Relaxed surfaces of EuOCl (P4/nmm)

Miller indices refer to the conventional cell with roughly a = 4.0 Å, c = 6.7 Å. A slab's termination, or an adsorbate's site, needn't be the most stable one. Unless it was free, the lattice is the bulk crystal's, which may come from another functional.

A (001) slab (4 Cl, 4 Eu and 4 O atoms, net moment 24 μB), relaxed in r2SCAN:
12
Lattice="3.9294 0 0 0 3.9294 0 0 0 27.4565" pbc="T T F"
Cl 2.947 2.947 7.649
Eu 0.982 0.982 9.072
O 2.947 0.982 10.27
O 0.982 2.947 10.27
Eu 2.947 2.947 11.468
Cl 0.982 0.982 12.809
Cl 2.947 2.947 14.648
Eu 0.982 0.982 15.989
O 2.947 0.982 17.187
O 0.982 2.947 17.187
Eu 2.947 2.947 18.385
Cl 0.982 0.982 19.808

A (101) slab (6 Cl, 6 Eu and 6 O atoms, net moment 36 μB), relaxed in r2SCAN:
18
Lattice="3.9294 0 0 0 7.9552 0 0 0 24.909" pbc="T T F"
Cl 2.947 0.691 7.763
O 2.947 5.455 8.211
Eu 0.982 6.545 8.747
Eu 2.947 3.493 9.321
O 0.982 4.507 9.832
Cl 0.982 1.363 10.406
Cl 2.947 6.735 11.131
O 2.947 3.585 11.592
Eu 0.982 4.631 12.192
Eu 2.947 1.575 12.717
O 0.982 2.621 13.317
Cl 0.982 7.426 13.778
Cl 2.947 4.843 14.503
O 2.947 1.698 15.077
Eu 0.982 2.713 15.588
Eu 2.947 7.616 16.162
O 0.982 0.751 16.698
Cl 0.982 5.515 17.146

A (201) slab (12 Cl, 12 Eu and 12 O atoms, net moment 72 μB), relaxed in r2SCAN:
36
Lattice="3.9294 0 0 0 14.3812 0 0 0 27.3016" pbc="T T F"
Cl 2.947 1.483 7.725
Eu 2.947 4.231 8.79
O 0.982 5.3 8.784
O 2.947 12.872 8.961
Eu 0.982 14.028 9.239
Cl 2.947 8.282 9.604
Cl 0.982 2.624 10.267
Eu 2.947 11.254 10.54
O 2.947 5.18 10.757
Eu 0.982 6.382 10.839
O 0.982 12.369 10.776
Cl 2.947 0.425 11.521
Cl 0.982 9.502 12.067
Eu 2.947 3.563 12.499
O 0.982 4.758 12.661
O 2.947 11.939 12.707
Eu 0.982 13.115 13.03
Cl 2.947 7.19 13.371
Cl 0.982 1.823 13.931
Eu 2.947 10.28 14.271
O 2.947 4.255 14.64
O 0.982 11.456 14.595
Eu 0.982 5.45 14.802
Cl 2.947 13.892 15.235
Cl 0.982 8.588 15.781
Eu 2.947 2.631 16.462
O 0.982 3.833 16.545
O 2.947 11.025 16.525
Eu 0.982 12.14 16.761
Cl 2.947 6.389 17.035
Cl 0.982 0.731 17.698
Eu 2.947 9.367 18.063
O 0.982 10.522 18.34
O 2.947 3.713 18.518
Eu 0.982 4.782 18.512
Cl 0.982 7.53 19.576

A (102) slab (8 Cl, 8 Eu and 8 O atoms, net moment 48 μB), relaxed in r2SCAN with the first 12 atoms held:
24
Lattice="3.9294 0 0 0 10.4692 0 0 0 24.5464" pbc="T T F"
O 2.947 6.782 10.326
Eu 2.947 4.515 10.723
Cl 2.947 9.935 10.935
Cl 0.982 2.155 11.016
Eu 0.982 7.575 11.227
O 0.982 5.307 11.624
O 2.947 3.833 12.922
Eu 2.947 1.565 13.32
Cl 2.947 6.985 13.531
Cl 0.982 9.674 13.612
Eu 0.982 4.625 13.823
O 0.982 2.358 14.22
Cl 0.982 5.918 7.344
O 2.947 9.922 7.785
Eu 2.947 7.732 8.218
Cl 2.947 2.554 8.385
Eu 0.982 0.271 8.671
O 0.982 8.47 9.089
O 2.947 0.67 15.457
Eu 2.947 8.869 15.876
Cl 0.982 6.586 16.161
Eu 0.982 1.408 16.328
O 0.982 9.687 16.762
Cl 2.947 3.222 17.202

A (103) slab (12 Cl, 12 Eu and 12 O atoms, net moment 72 μB), relaxed in r2SCAN:
36
Lattice="3.9294 0 0 0 13.6676 0 0 0 26.8011" pbc="T T F"
Cl 0.982 1.531 7.543
O 2.947 5.91 7.9
Eu 2.947 3.72 8.1
Eu 0.982 6.665 8.918
Cl 2.947 8.756 8.916
O 0.982 4.358 9.008
Cl 0.982 11.792 9.601
Eu 2.947 0.346 9.988
O 2.947 2.655 10.046
O 0.982 0.981 10.992
Eu 0.982 3.276 11.074
Cl 2.947 5.678 11.102
Cl 0.982 8.306 11.656
Eu 2.947 10.627 11.841
O 2.947 12.93 11.966
O 0.982 11.224 12.9
Eu 0.982 13.507 13.012
Cl 2.947 2.239 13.167
Cl 0.982 4.874 13.634
Eu 2.947 7.273 13.789
O 2.947 9.557 13.901
O 0.982 7.851 14.835
Eu 0.982 10.153 14.96
Cl 2.947 12.474 15.146
Cl 0.982 1.435 15.699
Eu 2.947 3.836 15.727
O 2.947 6.132 15.809
O 0.982 4.457 16.755
Eu 0.982 6.767 16.813
Cl 2.947 8.989 17.2
O 2.947 2.755 17.793
Eu 2.947 0.448 17.883
Cl 0.982 12.024 17.885
Eu 0.982 3.392 18.701
O 0.982 1.203 18.901
Cl 2.947 5.582 19.258

A (111) slab (8 Cl, 8 Eu and 8 O atoms, net moment 48 μB), relaxed in r2SCAN:
24
Lattice="5.557 0 0 2.7785 7.4542 0 0 0 24.8785" pbc="T T F"
Cl 2.778 1.976 7.741
Eu 5.557 0.814 8.135
O 4.069 6.633 8.649
O 7.045 6.633 8.649
Cl 5.557 3.635 8.887
Eu 2.778 4.926 9.378
Eu 5.557 7.023 10.308
Cl 5.557 0.895 10.9
O 4.164 5.424 11.159
O 6.95 5.424 11.159
Cl 2.778 2.518 11.364
Eu 5.557 3.78 11.951
Eu 2.778 5.95 12.928
Cl 5.557 7.212 13.514
O 4.171 4.306 13.719
O 6.943 4.306 13.719
Cl 5.557 1.381 13.979
Eu 2.778 2.707 14.571
Eu 5.557 4.804 15.501
Cl 2.778 6.095 15.992
O 1.29 3.097 16.229
O 4.267 3.097 16.229
Eu 5.557 1.462 16.744
Cl 2.778 0.3 17.137
